Relaxed structures from a DFT study of gaseous PI2; name: phosphorus diiodide

They can include metastable forms and fragments. An ion may have rearranged or come apart. Learned potentials proposed many of the starting structures.

The neutral form of PI2 (2 I and 1 P atoms, doublet), relaxed in ωB97X-D3(BJ):
3
pbc="F F F"
P -0.416 0.561 -0.715
I -1.15 0.202 1.528
I 1.567 -0.763 -0.813

The cation of PI2 (2 I and 1 P atoms, charge +1, singlet), relaxed in ωB97X-D3(BJ):
3
pbc="F F F"
P -0.352 0.494 -0.688
I -1.207 0.288 1.435
I 1.559 -0.781 -0.747

The anion of PI2 (2 I and 1 P atoms, charge -1, singlet), relaxed in ωB97X-D3(BJ):
3
pbc="F F F"
P -0.45 0.592 -0.768
I -1.158 0.193 1.572
I 1.608 -0.786 -0.804
